Relaxed structures from a DFT study of these cases:
- a 2-atom Rh cluster on bare TiC(100)
- a single Rh adatom on bare TiC(100)
- a 3-atom Rh cluster on bare TiC(100)
- a 4-atom Rh cluster on bare TiC(100)
- a 5-atom Rh cluster on bare TiC(100)
- a 6-atom Rh cluster on bare TiC(100)

They can include metastable forms and reference structures, such as a clean host or a free molecule. Learned potentials proposed many of the starting structures, and made any amorphous part.

A slab (C52RhTi52), relaxed in r2SCAN+rVV10 with the first 52 atoms held:
105
Lattice="11.0156 0 0 0 11.0156 0 0 0 25" pbc="T T F"
C 0 0 2
Ti 2.118 0.424 2
C 4.237 0.847 2
Ti 6.355 1.271 2
C 8.474 1.695 2
Ti 10.592 2.118 2
C 1.695 2.542 2
Ti 3.813 2.966 2
C 5.932 3.389 2
Ti 8.05 3.813 2
C 10.168 4.237 2
Ti 1.271 4.66 2
C 3.389 5.084 2
Ti 5.508 5.508 2
C 7.626 5.932 2
Ti 9.745 6.355 2
C 0.847 6.779 2
Ti 2.966 7.202 2
C 5.084 7.626 2
Ti 7.202 8.05 2
C 9.321 8.474 2
Ti 0.424 8.897 2
C 2.542 9.321 2
Ti 4.66 9.745 2
C 6.779 10.168 2
Ti 8.897 10.592 2
Ti 0 0 4.16
C 2.118 0.424 4.16
Ti 4.237 0.847 4.16
C 6.355 1.271 4.16
Ti 8.474 1.695 4.16
C 10.592 2.118 4.16
Ti 1.695 2.542 4.16
C 3.813 2.966 4.16
Ti 5.932 3.389 4.16
C 8.05 3.813 4.16
Ti 10.168 4.237 4.16
C 1.271 4.66 4.16
Ti 3.389 5.084 4.16
C 5.508 5.508 4.16
Ti 7.626 5.932 4.16
C 9.745 6.355 4.16
Ti 0.847 6.779 4.16
C 2.966 7.202 4.16
Ti 5.084 7.626 4.16
C 7.202 8.05 4.16
Ti 9.321 8.474 4.16
C 0.424 8.897 4.16
Ti 2.542 9.321 4.16
C 4.66 9.745 4.16
Ti 6.779 10.168 4.16
C 8.897 10.592 4.16
C 0 0 6.314
Ti 2.122 0.427 6.291
C 4.236 0.85 6.316
Ti 6.349 1.267 6.291
C 8.467 1.683 6.312
Ti 10.589 2.107 6.287
C 1.689 2.551 6.336
Ti 3.804 2.972 6.306
C 5.926 3.388 6.317
Ti 8.035 3.807 6.289
C 10.163 4.23 6.301
Ti 1.257 4.671 6.319
C 3.384 5.088 6.337
Ti 5.508 5.508 6.294
C 7.632 5.927 6.337
Ti 9.758 6.345 6.319
C 0.852 6.785 6.301
Ti 2.98 7.208 6.289
C 5.09 7.627 6.317
Ti 7.212 8.043 6.306
C 9.327 8.465 6.336
Ti 0.426 8.909 6.287
C 2.549 9.333 6.312
Ti 4.666 9.749 6.291
C 6.78 10.166 6.316
Ti 8.894 10.588 6.291
Ti 0 0 8.395
Ti 4.242 0.85 8.395
Ti 8.451 1.663 8.388
Ti 1.695 2.516 8.415
Ti 5.925 3.377 8.395
Ti 10.09 4.123 8.377
Ti 3.417 5.093 8.418
Ti 7.599 5.922 8.418
Ti 0.925 6.892 8.377
Ti 5.09 7.638 8.395
Ti 9.321 8.5 8.415
Ti 2.564 9.352 8.388
Ti 6.774 10.165 8.395
C 2.119 0.442 8.504
C 6.345 1.264 8.499
C 10.569 2.087 8.489
C 3.807 2.971 8.501
C 8.024 3.778 8.488
C 5.508 5.508 8.519
C 2.991 7.237 8.488
C 7.209 8.044 8.501
C 0.446 8.929 8.489
C 4.671 9.752 8.499
C 8.897 10.573 8.504
C 1.248 4.682 8.654
C 9.767 6.334 8.653
Rh 11.014 5.509 10.11

A slab (C52RhTi52), relaxed in RPBE with the first 52 atoms held:
105
Lattice="11.0156 0 0 0 11.0156 0 0 0 25" pbc="T T F"
C 0 0 2
Ti 2.118 0.424 2
C 4.237 0.847 2
Ti 6.355 1.271 2
C 8.474 1.695 2
Ti 10.592 2.118 2
C 1.695 2.542 2
Ti 3.813 2.966 2
C 5.932 3.389 2
Ti 8.05 3.813 2
C 10.168 4.237 2
Ti 1.271 4.66 2
C 3.389 5.084 2
Ti 5.508 5.508 2
C 7.626 5.932 2
Ti 9.745 6.355 2
C 0.847 6.779 2
Ti 2.966 7.202 2
C 5.084 7.626 2
Ti 7.202 8.05 2
C 9.321 8.474 2
Ti 0.424 8.897 2
C 2.542 9.321 2
Ti 4.66 9.745 2
C 6.779 10.168 2
Ti 8.897 10.592 2
Ti 0 0 4.16
C 2.118 0.424 4.16
Ti 4.237 0.847 4.16
C 6.355 1.271 4.16
Ti 8.474 1.695 4.16
C 10.592 2.118 4.16
Ti 1.695 2.542 4.16
C 3.813 2.966 4.16
Ti 5.932 3.389 4.16
C 8.05 3.813 4.16
Ti 10.168 4.237 4.16
C 1.271 4.66 4.16
Ti 3.389 5.084 4.16
C 5.508 5.508 4.16
Ti 7.626 5.932 4.16
C 9.745 6.355 4.16
Ti 0.847 6.779 4.16
C 2.966 7.202 4.16
Ti 5.084 7.626 4.16
C 7.202 8.05 4.16
Ti 9.321 8.474 4.16
C 0.424 8.897 4.16
Ti 2.542 9.321 4.16
C 4.66 9.745 4.16
Ti 6.779 10.168 4.16
C 8.897 10.592 4.16
C 0 0 6.342
Ti 2.121 0.428 6.317
C 4.236 0.85 6.344
Ti 6.349 1.267 6.317
C 8.467 1.683 6.34
Ti 10.589 2.109 6.313
Ti 3.804 2.973 6.332
C 5.925 3.388 6.345
Ti 8.037 3.808 6.315
C 10.164 4.231 6.332
Ti 1.258 4.67 6.343
Ti 5.508 5.508 6.321
Ti 9.757 6.346 6.343
C 0.852 6.784 6.332
Ti 2.979 7.208 6.315
C 5.09 7.627 6.345
Ti 7.212 8.043 6.332
Ti 0.426 8.907 6.313
C 2.548 9.332 6.34
Ti 4.666 9.748 6.317
C 6.78 10.166 6.344
Ti 8.895 10.588 6.317
C 1.688 2.551 6.365
C 3.384 5.088 6.366
C 7.632 5.928 6.366
C 9.327 8.465 6.365
Ti 0 0 8.447
Ti 4.241 0.85 8.448
Ti 8.452 1.665 8.439
Ti 5.924 3.377 8.448
Ti 10.095 4.13 8.436
Ti 0.921 6.885 8.436
Ti 5.091 7.638 8.448
Ti 2.563 9.351 8.439
Ti 6.775 10.166 8.448
Ti 1.694 2.517 8.469
Ti 3.416 5.093 8.473
Ti 7.6 5.922 8.473
Ti 9.322 8.498 8.469
C 2.118 0.442 8.579
C 6.345 1.265 8.573
C 10.57 2.087 8.559
C 3.807 2.97 8.573
C 8.024 3.779 8.558
C 5.508 5.508 8.595
C 2.991 7.236 8.558
C 7.208 8.045 8.573
C 0.445 8.929 8.558
C 4.671 9.751 8.573
C 8.897 10.573 8.579
C 1.248 4.682 8.747
C 9.768 6.333 8.746
Rh -0.001 5.508 10.234

A slab (C52RhTi52), relaxed in PBEsol with the first 52 atoms held:
105
Lattice="11.0156 0 0 0 11.0156 0 0 0 25" pbc="T T F"
C 0 0 2
Ti 2.118 0.424 2
C 4.237 0.847 2
Ti 6.355 1.271 2
C 8.474 1.695 2
Ti 10.592 2.118 2
C 1.695 2.542 2
Ti 3.813 2.966 2
C 5.932 3.389 2
Ti 8.05 3.813 2
C 10.168 4.237 2
Ti 1.271 4.66 2
C 3.389 5.084 2
Ti 5.508 5.508 2
C 7.626 5.932 2
Ti 9.745 6.355 2
C 0.847 6.779 2
Ti 2.966 7.202 2
C 5.084 7.626 2
Ti 7.202 8.05 2
C 9.321 8.474 2
Ti 0.424 8.897 2
C 2.542 9.321 2
Ti 4.66 9.745 2
C 6.779 10.168 2
Ti 8.897 10.592 2
Ti 0 0 4.16
C 2.118 0.424 4.16
Ti 4.237 0.847 4.16
C 6.355 1.271 4.16
Ti 8.474 1.695 4.16
C 10.592 2.118 4.16
Ti 1.695 2.542 4.16
C 3.813 2.966 4.16
Ti 5.932 3.389 4.16
C 8.05 3.813 4.16
Ti 10.168 4.237 4.16
C 1.271 4.66 4.16
Ti 3.389 5.084 4.16
C 5.508 5.508 4.16
Ti 7.626 5.932 4.16
C 9.745 6.355 4.16
Ti 0.847 6.779 4.16
C 2.966 7.202 4.16
Ti 5.084 7.626 4.16
C 7.202 8.05 4.16
Ti 9.321 8.474 4.16
C 0.424 8.897 4.16
Ti 2.542 9.321 4.16
C 4.66 9.745 4.16
Ti 6.779 10.168 4.16
C 8.897 10.592 4.16
C 0 0 6.289
Ti 2.121 0.428 6.269
C 4.236 0.85 6.291
Ti 6.349 1.266 6.269
C 8.466 1.682 6.286
Ti 10.589 2.106 6.265
C 1.688 2.55 6.309
Ti 3.803 2.973 6.283
C 5.924 3.388 6.292
Ti 8.034 3.806 6.266
C 10.162 4.229 6.275
Ti 1.258 4.67 6.299
C 3.384 5.089 6.31
Ti 5.508 5.508 6.273
C 7.631 5.927 6.31
Ti 9.757 6.346 6.299
C 0.854 6.787 6.275
Ti 2.982 7.209 6.266
C 5.091 7.628 6.292
Ti 7.213 8.043 6.283
C 9.328 8.465 6.309
Ti 0.427 8.91 6.265
C 2.55 9.334 6.286
Ti 4.667 9.749 6.269
C 6.78 10.165 6.291
Ti 8.894 10.588 6.269
Ti 8.45 1.662 8.343
Ti 10.087 4.12 8.333
Ti 0.929 6.896 8.333
Ti 2.565 9.353 8.343
Ti 0 0 8.351
Ti 4.24 0.851 8.351
Ti 1.692 2.517 8.37
Ti 5.922 3.377 8.351
Ti 3.415 5.095 8.373
Ti 7.6 5.92 8.373
Ti 5.093 7.639 8.351
Ti 9.324 8.498 8.37
Ti 6.775 10.165 8.351
C 2.119 0.443 8.467
C 6.344 1.264 8.462
C 10.568 2.084 8.451
C 3.806 2.972 8.466
C 8.021 3.776 8.451
C 5.508 5.508 8.479
C 2.994 7.239 8.451
C 7.21 8.044 8.466
C 0.447 8.932 8.451
C 4.672 9.752 8.462
C 8.897 10.572 8.467
C 1.243 4.686 8.616
C 9.773 6.33 8.617
Rh 0 5.508 10.052

A slab (C52Rh2Ti52), relaxed in r2SCAN+rVV10 with the first 52 atoms held:
106
Lattice="11.0156 0 0 0 11.0156 0 0 0 25" pbc="T T F"
C 0 0 2
Ti 2.118 0.424 2
C 4.237 0.847 2
Ti 6.355 1.271 2
C 8.474 1.695 2
Ti 10.592 2.118 2
C 1.695 2.542 2
Ti 3.813 2.966 2
C 5.932 3.389 2
Ti 8.05 3.813 2
C 10.168 4.237 2
Ti 1.271 4.66 2
C 3.389 5.084 2
Ti 5.508 5.508 2
C 7.626 5.932 2
Ti 9.745 6.355 2
C 0.847 6.779 2
Ti 2.966 7.202 2
C 5.084 7.626 2
Ti 7.202 8.05 2
C 9.321 8.474 2
Ti 0.424 8.897 2
C 2.542 9.321 2
Ti 4.66 9.745 2
C 6.779 10.168 2
Ti 8.897 10.592 2
Ti 0 0 4.16
C 2.118 0.424 4.16
Ti 4.237 0.847 4.16
C 6.355 1.271 4.16
Ti 8.474 1.695 4.16
C 10.592 2.118 4.16
Ti 1.695 2.542 4.16
C 3.813 2.966 4.16
Ti 5.932 3.389 4.16
C 8.05 3.813 4.16
Ti 10.168 4.237 4.16
C 1.271 4.66 4.16
Ti 3.389 5.084 4.16
C 5.508 5.508 4.16
Ti 7.626 5.932 4.16
C 9.745 6.355 4.16
Ti 0.847 6.779 4.16
C 2.966 7.202 4.16
Ti 5.084 7.626 4.16
C 7.202 8.05 4.16
Ti 9.321 8.474 4.16
C 0.424 8.897 4.16
Ti 2.542 9.321 4.16
C 4.66 9.745 4.16
Ti 6.779 10.168 4.16
C 8.897 10.592 4.16
C 0.006 0.01 6.309
Ti 2.125 0.432 6.287
C 4.237 0.847 6.313
Ti 6.349 1.263 6.287
C 8.468 1.685 6.309
Ti 10.593 2.111 6.28
C 1.69 2.55 6.329
Ti 3.801 2.967 6.295
C 5.92 3.38 6.311
Ti 8.038 3.802 6.286
C 10.159 4.243 6.32
Ti 1.25 4.676 6.335
C 3.382 5.088 6.332
Ti 5.494 5.501 6.287
C 7.63 5.924 6.322
Ti 9.745 6.355 6.291
C 0.844 6.786 6.322
Ti 2.98 7.21 6.287
C 5.091 7.623 6.332
Ti 7.223 8.034 6.335
C 9.33 8.468 6.321
Ti 0.436 8.908 6.286
C 2.553 9.331 6.311
Ti 4.672 9.743 6.295
C 6.784 10.161 6.329
Ti 8.897 10.6 6.28
Ti 0.024 0.028 8.385
Ti 4.237 0.847 8.392
Ti 8.45 1.667 8.385
Ti 1.701 2.535 8.408
Ti 5.904 3.35 8.385
Ti 10.116 4.098 8.405
Ti 3.395 5.078 8.412
Ti 7.512 5.828 8.411
Ti 0.961 6.882 8.411
Ti 5.078 7.633 8.412
Ti 9.374 8.612 8.405
Ti 2.569 9.361 8.385
Ti 6.772 10.176 8.408
C 2.128 0.44 8.499
C 6.345 1.255 8.499
C 10.573 2.101 8.493
C 3.802 2.962 8.5
C 8.015 3.765 8.483
C 5.486 5.476 8.502
C 2.987 7.234 8.502
C 0.459 8.945 8.483
C 4.672 9.749 8.501
C 8.916 10.61 8.493
C 1.255 4.671 8.589
C 7.219 8.039 8.592
C 9.745 6.355 8.868
Rh 10.923 5.568 10.185
Rh 8.567 7.14 10.185

A slab (C52Rh2Ti52), relaxed in r2SCAN+rVV10 with the first 52 atoms held:
106
Lattice="11.0156 0 0 0 11.0156 0 0 0 25" pbc="T T F"
C 0 0 2
Ti 2.118 0.424 2
C 4.237 0.847 2
Ti 6.355 1.271 2
C 8.474 1.695 2
Ti 10.592 2.118 2
C 1.695 2.542 2
Ti 3.813 2.966 2
C 5.932 3.389 2
Ti 8.05 3.813 2
C 10.168 4.237 2
Ti 1.271 4.66 2
C 3.389 5.084 2
Ti 5.508 5.508 2
C 7.626 5.932 2
Ti 9.745 6.355 2
C 0.847 6.779 2
Ti 2.966 7.202 2
C 5.084 7.626 2
Ti 7.202 8.05 2
C 9.321 8.474 2
Ti 0.424 8.897 2
C 2.542 9.321 2
Ti 4.66 9.745 2
C 6.779 10.168 2
Ti 8.897 10.592 2
Ti 0 0 4.16
C 2.118 0.424 4.16
Ti 4.237 0.847 4.16
C 6.355 1.271 4.16
Ti 8.474 1.695 4.16
C 10.592 2.118 4.16
Ti 1.695 2.542 4.16
C 3.813 2.966 4.16
Ti 5.932 3.389 4.16
C 8.05 3.813 4.16
Ti 10.168 4.237 4.16
C 1.271 4.66 4.16
Ti 3.389 5.084 4.16
C 5.508 5.508 4.16
Ti 7.626 5.932 4.16
C 9.745 6.355 4.16
Ti 0.847 6.779 4.16
C 2.966 7.202 4.16
Ti 5.084 7.626 4.16
C 7.202 8.05 4.16
Ti 9.321 8.474 4.16
C 0.424 8.897 4.16
Ti 2.542 9.321 4.16
C 4.66 9.745 4.16
Ti 6.779 10.168 4.16
C 8.897 10.592 4.16
C 11.007 0.006 6.32
Ti 2.098 0.439 6.334
C 4.229 0.851 6.333
Ti 6.341 1.264 6.287
C 8.477 1.687 6.321
Ti 10.592 2.119 6.293
C 1.691 2.549 6.321
Ti 3.827 2.973 6.287
C 5.939 3.386 6.333
Ti 8.07 3.798 6.335
C 10.177 4.231 6.32
Ti 1.283 4.672 6.285
C 3.4 5.094 6.311
Ti 5.52 5.507 6.295
C 7.631 5.924 6.329
Ti 9.744 6.363 6.281
C 0.853 6.789 6.309
Ti 2.972 7.211 6.287
C 5.084 7.626 6.313
Ti 7.196 8.042 6.287
C 9.315 8.464 6.309
Ti 0.424 8.889 6.28
C 2.537 9.328 6.329
Ti 4.649 9.746 6.295
C 6.768 10.159 6.311
Ti 8.886 10.581 6.285
Ti 4.243 0.841 8.412
Ti 8.362 1.59 8.41
Ti 1.807 2.646 8.409
Ti 5.926 3.395 8.413
Ti 10.222 4.375 8.404
Ti 3.416 5.123 8.385
Ti 7.62 5.94 8.409
Ti 0.871 6.806 8.385
Ti 5.084 7.626 8.392
Ti 9.298 8.447 8.385
Ti 2.548 9.312 8.408
Ti 6.752 10.129 8.385
Ti 10.963 10.877 8.404
C 6.334 1.239 8.502
C 3.835 2.998 8.502
C 1.307 4.709 8.482
C 5.519 5.512 8.501
C 9.764 6.373 8.493
C 2.976 7.219 8.499
C 7.193 8.034 8.499
C 0.405 8.879 8.494
C 4.649 9.741 8.501
C 8.862 10.543 8.482
C 2.101 0.434 8.591
C 8.066 3.803 8.592
C 10.59 2.12 8.858
Rh 0.752 1.334 10.183
Rh 9.41 2.904 10.184

A slab (C52Rh2Ti52, net moment 3 μB), relaxed in r2SCAN+rVV10 with the first 52 atoms held:
106
Lattice="11.0156 0 0 0 11.0156 0 0 0 25" pbc="T T F"
C 0 0 2
Ti 2.118 0.424 2
C 4.237 0.847 2
Ti 6.355 1.271 2
C 8.474 1.695 2
Ti 10.592 2.118 2
C 1.695 2.542 2
Ti 3.813 2.966 2
C 5.932 3.389 2
Ti 8.05 3.813 2
C 10.168 4.237 2
Ti 1.271 4.66 2
C 3.389 5.084 2
Ti 5.508 5.508 2
C 7.626 5.932 2
Ti 9.745 6.355 2
C 0.847 6.779 2
Ti 2.966 7.202 2
C 5.084 7.626 2
Ti 7.202 8.05 2
C 9.321 8.474 2
Ti 0.424 8.897 2
C 2.542 9.321 2
Ti 4.66 9.745 2
C 6.779 10.168 2
Ti 8.897 10.592 2
Ti 0 0 4.16
C 2.118 0.424 4.16
Ti 4.237 0.847 4.16
C 6.355 1.271 4.16
Ti 8.474 1.695 4.16
C 10.592 2.118 4.16
Ti 1.695 2.542 4.16
C 3.813 2.966 4.16
Ti 5.932 3.389 4.16
C 8.05 3.813 4.16
Ti 10.168 4.237 4.16
C 1.271 4.66 4.16
Ti 3.389 5.084 4.16
C 5.508 5.508 4.16
Ti 7.626 5.932 4.16
C 9.745 6.355 4.16
Ti 0.847 6.779 4.16
C 2.966 7.202 4.16
Ti 5.084 7.626 4.16
C 7.202 8.05 4.16
Ti 9.321 8.474 4.16
C 0.424 8.897 4.16
Ti 2.542 9.321 4.16
C 4.66 9.745 4.16
Ti 6.779 10.168 4.16
C 8.897 10.592 4.16
C 0 0 6.313
Ti 2.122 0.428 6.291
C 4.236 0.851 6.317
Ti 6.348 1.266 6.291
C 8.466 1.682 6.312
Ti 10.589 2.105 6.286
C 1.688 2.552 6.337
Ti 3.803 2.973 6.307
C 5.925 3.389 6.318
Ti 8.033 3.806 6.288
C 10.165 4.234 6.306
Ti 1.26 4.669 6.311
C 3.383 5.088 6.338
Ti 5.508 5.508 6.295
C 7.632 5.927 6.338
Ti 9.756 6.346 6.311
C 0.85 6.782 6.306
Ti 2.982 7.21 6.288
C 5.09 7.627 6.318
Ti 7.213 8.042 6.307
C 9.328 8.464 6.337
Ti 0.427 8.911 6.286
C 2.549 9.334 6.312
Ti 4.667 9.749 6.291
C 6.78 10.165 6.317
Ti 8.894 10.587 6.291
Ti 0 0 8.394
Ti 4.241 0.852 8.396
Ti 8.449 1.66 8.387
Ti 1.69 2.518 8.418
Ti 5.923 3.378 8.396
Ti 10.083 4.113 8.379
Ti 3.414 5.098 8.422
Ti 7.602 5.917 8.422
Ti 0.933 6.902 8.379
Ti 5.093 7.638 8.396
Ti 9.326 8.498 8.418
Ti 2.567 9.356 8.387
Ti 6.775 10.164 8.396
C 2.119 0.444 8.504
C 6.344 1.263 8.5
C 10.569 2.082 8.488
C 3.802 2.973 8.505
C 8.019 3.776 8.488
C 5.508 5.508 8.518
C 2.997 7.239 8.488
C 7.213 8.043 8.505
C 0.447 8.933 8.488
C 4.672 9.752 8.5
C 8.897 10.572 8.504
C 1.234 4.69 8.657
C 9.781 6.326 8.657
Rh 0 5.509 10.129
Rh 11.011 5.521 12.522

A slab (C52Rh2Ti52), relaxed in RPBE with the first 52 atoms held:
106
Lattice="11.0156 0 0 0 11.0156 0 0 0 25" pbc="T T F"
C 0 0 2
Ti 2.118 0.424 2
C 4.237 0.847 2
Ti 6.355 1.271 2
C 8.474 1.695 2
Ti 10.592 2.118 2
C 1.695 2.542 2
Ti 3.813 2.966 2
C 5.932 3.389 2
Ti 8.05 3.813 2
C 10.168 4.237 2
Ti 1.271 4.66 2
C 3.389 5.084 2
Ti 5.508 5.508 2
C 7.626 5.932 2
Ti 9.745 6.355 2
C 0.847 6.779 2
Ti 2.966 7.202 2
C 5.084 7.626 2
Ti 7.202 8.05 2
C 9.321 8.474 2
Ti 0.424 8.897 2
C 2.542 9.321 2
Ti 4.66 9.745 2
C 6.779 10.168 2
Ti 8.897 10.592 2
Ti 0 0 4.16
C 2.118 0.424 4.16
Ti 4.237 0.847 4.16
C 6.355 1.271 4.16
Ti 8.474 1.695 4.16
C 10.592 2.118 4.16
Ti 1.695 2.542 4.16
C 3.813 2.966 4.16
Ti 5.932 3.389 4.16
C 8.05 3.813 4.16
Ti 10.168 4.237 4.16
C 1.271 4.66 4.16
Ti 3.389 5.084 4.16
C 5.508 5.508 4.16
Ti 7.626 5.932 4.16
C 9.745 6.355 4.16
Ti 0.847 6.779 4.16
C 2.966 7.202 4.16
Ti 5.084 7.626 4.16
C 7.202 8.05 4.16
Ti 9.321 8.474 4.16
C 0.424 8.897 4.16
Ti 2.542 9.321 4.16
C 4.66 9.745 4.16
Ti 6.779 10.168 4.16
C 8.897 10.592 4.16
Ti 6.342 1.265 6.315
Ti 10.592 2.118 6.281
Ti 3.826 2.972 6.315
Ti 1.281 4.669 6.315
C 3.4 5.093 6.34
Ti 5.52 5.506 6.323
Ti 9.744 6.362 6.308
C 0.853 6.788 6.337
Ti 2.971 7.21 6.312
C 5.084 7.626 6.342
Ti 7.197 8.043 6.313
C 9.315 8.464 6.337
Ti 0.424 8.891 6.308
Ti 4.648 9.746 6.323
C 6.768 10.159 6.34
Ti 8.887 10.583 6.315
C 11.006 0.009 6.355
Ti 2.096 0.44 6.36
C 4.228 0.851 6.363
C 8.481 1.689 6.356
C 1.688 2.548 6.356
C 5.94 3.386 6.363
Ti 8.072 3.797 6.36
C 10.178 4.228 6.355
C 7.632 5.923 6.359
C 2.536 9.329 6.36
Ti 3.417 5.123 8.437
Ti 0.87 6.806 8.436
Ti 5.084 7.626 8.445
Ti 9.298 8.446 8.436
Ti 6.751 10.129 8.437
Ti 4.245 0.842 8.467
Ti 8.362 1.594 8.473
Ti 1.806 2.643 8.473
Ti 5.923 3.395 8.466
Ti 10.222 4.371 8.467
Ti 7.621 5.942 8.463
Ti 2.547 9.31 8.463
Ti 10.962 10.882 8.467
C 6.337 1.24 8.573
C 3.831 2.997 8.574
C 1.303 4.704 8.553
C 5.52 5.511 8.572
C 9.766 6.369 8.563
C 2.974 7.218 8.574
C 7.194 8.034 8.574
C 0.402 8.884 8.564
C 4.648 9.742 8.572
C 8.865 10.549 8.553
C 2.095 0.439 8.689
C 8.074 3.798 8.688
C 10.592 2.118 9.137
Rh 0.841 1.277 10.336
Rh 9.328 2.96 10.336

A slab (C52Rh2Ti52), relaxed in PBEsol with the first 52 atoms held:
106
Lattice="11.0156 0 0 0 11.0156 0 0 0 25" pbc="T T F"
C 0 0 2
Ti 2.118 0.424 2
C 4.237 0.847 2
Ti 6.355 1.271 2
C 8.474 1.695 2
Ti 10.592 2.118 2
C 1.695 2.542 2
Ti 3.813 2.966 2
C 5.932 3.389 2
Ti 8.05 3.813 2
C 10.168 4.237 2
Ti 1.271 4.66 2
C 3.389 5.084 2
Ti 5.508 5.508 2
C 7.626 5.932 2
Ti 9.745 6.355 2
C 0.847 6.779 2
Ti 2.966 7.202 2
C 5.084 7.626 2
Ti 7.202 8.05 2
C 9.321 8.474 2
Ti 0.424 8.897 2
C 2.542 9.321 2
Ti 4.66 9.745 2
C 6.779 10.168 2
Ti 8.897 10.592 2
Ti 0 0 4.16
C 2.118 0.424 4.16
Ti 4.237 0.847 4.16
C 6.355 1.271 4.16
Ti 8.474 1.695 4.16
C 10.592 2.118 4.16
Ti 1.695 2.542 4.16
C 3.813 2.966 4.16
Ti 5.932 3.389 4.16
C 8.05 3.813 4.16
Ti 10.168 4.237 4.16
C 1.271 4.66 4.16
Ti 3.389 5.084 4.16
C 5.508 5.508 4.16
Ti 7.626 5.932 4.16
C 9.745 6.355 4.16
Ti 0.847 6.779 4.16
C 2.966 7.202 4.16
Ti 5.084 7.626 4.16
C 7.202 8.05 4.16
Ti 9.321 8.474 4.16
C 0.424 8.897 4.16
Ti 2.542 9.321 4.16
C 4.66 9.745 4.16
Ti 6.779 10.168 4.16
C 8.897 10.592 4.16
C 11.005 0.004 6.294
Ti 2.097 0.439 6.313
C 4.227 0.851 6.307
Ti 6.339 1.263 6.266
C 8.476 1.686 6.296
Ti 10.592 2.118 6.279
C 1.693 2.551 6.296
Ti 3.829 2.973 6.266
C 5.941 3.386 6.307
Ti 8.071 3.798 6.314
C 10.179 4.233 6.294
Ti 1.286 4.675 6.262
C 3.402 5.095 6.286
Ti 5.521 5.507 6.275
C 7.633 5.923 6.304
Ti 9.745 6.364 6.259
C 0.854 6.789 6.283
Ti 2.973 7.21 6.266
C 5.084 7.626 6.288
Ti 7.195 8.042 6.266
C 9.314 8.464 6.283
Ti 0.423 8.889 6.26
C 2.536 9.329 6.304
Ti 4.647 9.745 6.275
C 6.766 10.157 6.286
Ti 8.883 10.578 6.262
Ti 3.42 5.123 8.342
Ti 0.871 6.806 8.342
Ti 5.084 7.626 8.349
Ti 9.297 8.446 8.342
Ti 6.748 10.129 8.342
Ti 4.24 0.843 8.369
Ti 8.357 1.584 8.363
Ti 1.811 2.652 8.364
Ti 5.928 3.394 8.369
Ti 10.229 4.379 8.358
C 1.31 4.713 8.445
Ti 7.625 5.941 8.365
Ti 2.543 9.312 8.366
C 8.858 10.539 8.445
Ti 10.955 10.874 8.358
C 6.329 1.235 8.462
C 3.839 3.001 8.462
C 5.522 5.511 8.464
C 9.765 6.376 8.454
C 2.977 7.22 8.462
C 7.191 8.032 8.462
C 0.403 8.877 8.454
C 4.646 9.741 8.464
C 2.093 0.44 8.566
C 8.075 3.797 8.567
C 10.592 2.119 8.822
Rh 0.764 1.328 10.122
Rh 9.403 2.909 10.12

A slab (C52Rh2Ti52, net moment 2.4 μB), relaxed in RPBE with the first 52 atoms held:
106
Lattice="11.0156 0 0 0 11.0156 0 0 0 25" pbc="T T F"
C 0 0 2
Ti 2.118 0.424 2
C 4.237 0.847 2
Ti 6.355 1.271 2
C 8.474 1.695 2
Ti 10.592 2.118 2
C 1.695 2.542 2
Ti 3.813 2.966 2
C 5.932 3.389 2
Ti 8.05 3.813 2
C 10.168 4.237 2
Ti 1.271 4.66 2
C 3.389 5.084 2
Ti 5.508 5.508 2
C 7.626 5.932 2
Ti 9.745 6.355 2
C 0.847 6.779 2
Ti 2.966 7.202 2
C 5.084 7.626 2
Ti 7.202 8.05 2
C 9.321 8.474 2
Ti 0.424 8.897 2
C 2.542 9.321 2
Ti 4.66 9.745 2
C 6.779 10.168 2
Ti 8.897 10.592 2
Ti 0 0 4.16
C 2.118 0.424 4.16
Ti 4.237 0.847 4.16
C 6.355 1.271 4.16
Ti 8.474 1.695 4.16
C 10.592 2.118 4.16
Ti 1.695 2.542 4.16
C 3.813 2.966 4.16
Ti 5.932 3.389 4.16
C 8.05 3.813 4.16
Ti 10.168 4.237 4.16
C 1.271 4.66 4.16
Ti 3.389 5.084 4.16
C 5.508 5.508 4.16
Ti 7.626 5.932 4.16
C 9.745 6.355 4.16
Ti 0.847 6.779 4.16
C 2.966 7.202 4.16
Ti 5.084 7.626 4.16
C 7.202 8.05 4.16
Ti 9.321 8.474 4.16
C 0.424 8.897 4.16
Ti 2.542 9.321 4.16
C 4.66 9.745 4.16
Ti 6.779 10.168 4.16
C 8.897 10.592 4.16
C 0 0 6.342
Ti 2.122 0.429 6.317
C 4.235 0.851 6.345
Ti 6.348 1.267 6.317
C 8.466 1.683 6.339
Ti 10.589 2.106 6.313
Ti 3.803 2.973 6.334
C 5.925 3.389 6.347
Ti 8.034 3.807 6.315
C 10.167 4.236 6.339
Ti 1.262 4.668 6.326
Ti 5.508 5.508 6.322
Ti 9.754 6.348 6.327
C 0.849 6.779 6.339
Ti 2.982 7.209 6.315
C 5.09 7.626 6.347
Ti 7.213 8.042 6.334
Ti 0.426 8.909 6.313
C 2.549 9.333 6.339
Ti 4.667 9.749 6.317
C 6.78 10.165 6.345
Ti 8.894 10.587 6.317
C 1.688 2.552 6.367
C 3.383 5.088 6.368
C 7.633 5.928 6.368
C 9.328 8.463 6.367
Ti 0 0 8.447
Ti 4.24 0.852 8.45
Ti 8.45 1.661 8.438
Ti 5.921 3.377 8.45
Ti 10.086 4.119 8.436
Ti 0.93 6.897 8.436
Ti 5.095 7.638 8.45
Ti 2.566 9.355 8.438
Ti 1.688 2.519 8.475
Ti 3.413 5.1 8.48
Ti 7.602 5.916 8.48
Ti 9.328 8.497 8.476
Ti 6.776 10.164 8.45
C 2.118 0.444 8.578
C 6.344 1.264 8.572
C 10.569 2.083 8.555
C 3.803 2.972 8.577
C 8.02 3.777 8.555
C 5.508 5.508 8.593
C 2.996 7.239 8.555
C 7.212 8.044 8.577
C 0.447 8.933 8.555
C 4.672 9.752 8.572
C 8.898 10.572 8.578
C 1.235 4.689 8.773
C 9.78 6.327 8.771
Rh 11.013 5.51 10.256
Rh 10.996 5.522 12.637
